Relaxed structures from a DFT study of the gas-phase oxidative addition Ru(CH2CHCH2)2 + SiH2Cl2 → RuH(CH2CHCH2)2(SiHCl2)

They can include metastable forms and fragments. Learned potentials proposed many of the starting structures.

A free molecule (6 C, 2 Cl, 12 H, 1 Ru and 1 Si atoms, singlet), relaxed in ωB97X-D3(BJ):
22
pbc="F F F"
Ru -0.026 -0.264 0.006
C 1.175 0.199 1.731
H 1.588 1.167 2.025
H 0.558 -0.27 2.512
C 1.928 -0.633 0.85
H 2.772 -0.195 0.309
C 1.39 -1.864 0.428
H 0.803 -2.464 1.137
H 1.885 -2.428 -0.365
C -1.344 -1.568 -1.13
H -1.007 -2.117 -2.012
H -1.747 -2.187 -0.316
C -1.779 -0.235 -1.26
H -1.664 0.286 -2.215
C -2.016 0.543 -0.091
H -2.307 1.59 -0.2
H -2.438 0.052 0.8
Cl -0.403 3.246 1.31
Si 0.379 1.979 -0.146
H 1.821 2.322 -0.161
Cl -0.316 2.807 -1.926
H 0.748 0.035 -1.286

An intermediate (6 C, 2 Cl, 12 H, 1 Ru and 1 Si atoms, singlet), relaxed in ωB97X-D3(BJ):
22
pbc="F F F"
Ru -0.453 0.137 0.288
C -1.703 -1.121 -0.906
H -1.876 -1.011 -1.981
H -2.619 -1.099 -0.293
C -0.618 -1.926 -0.454
H 0.143 -2.252 -1.169
C -0.362 -1.977 0.923
H 0.544 -2.463 1.297
H -1.202 -1.926 1.632
C 0.321 1.62 1.721
H 0.559 2.516 1.143
H -0.264 1.783 2.633
C 1.155 0.49 1.635
H 1.217 -0.238 2.449
C 1.66 0.205 0.323
H 2.153 -0.757 0.153
H 2.084 1.024 -0.265
Cl 0.982 -0.092 -2.952
Si -0.173 1.15 -1.72
H -1.128 1.555 -0.165
H -1.319 1.448 -2.605
Cl 0.9 2.933 -1.686

The reactants' complex (6 C, 2 Cl, 12 H, 1 Ru and 1 Si atoms, singlet), relaxed in ωB97X-D3(BJ):
22
pbc="F F F"
Ru -0.27 0.209 0.473
C 1.649 0.357 1.414
H 1.323 0.513 2.453
H 2.488 0.995 1.118
C 1.509 -0.934 0.832
H 2.113 -1.203 -0.04
C 0.374 -1.698 1.177
H -0.016 -1.641 2.204
H 0.172 -2.64 0.658
C -0.585 -0.77 -1.382
H -0.059 -0.415 -2.273
H -0.519 -1.853 -1.238
C -1.806 -0.106 -1.029
H -2.083 0.824 -1.534
C -2.399 -0.442 0.182
H -2.341 -1.464 0.569
H -3.176 0.205 0.598
Cl -0.011 2.357 -2.518
Si 1.002 1.65 -0.848
H 1.597 2.842 -0.217
H 2.114 0.854 -1.444
Cl -1.075 2.361 0.847
